Relaxed crystal structures

Ba2Pb (Fm-3m), relaxed in r2SCAN:
{"group": "Fm-3m", "cell": {"a": 8.486}, "sites": [["Ba", "8c", 0.25, 0.25, 0.25], ["Pb", "4a", 0, 0, 0]]}

Rb2Pd (Fm-3m), relaxed in r2SCAN:
{"group": "Fm-3m", "cell": {"a": 8.095}, "sites": [["Rb", "8c", 0.25, 0.25, 0.25], ["Pd", "4a", 0, 0, 0]]}

Ra2Sn (Fm-3m), relaxed in r2SCAN:
{"group": "Fm-3m", "cell": {"a": 8.656}, "sites": [["Ra", "8c", 0.25, 0.25, 0.25], ["Sn", "4a", 0, 0, 0]]}
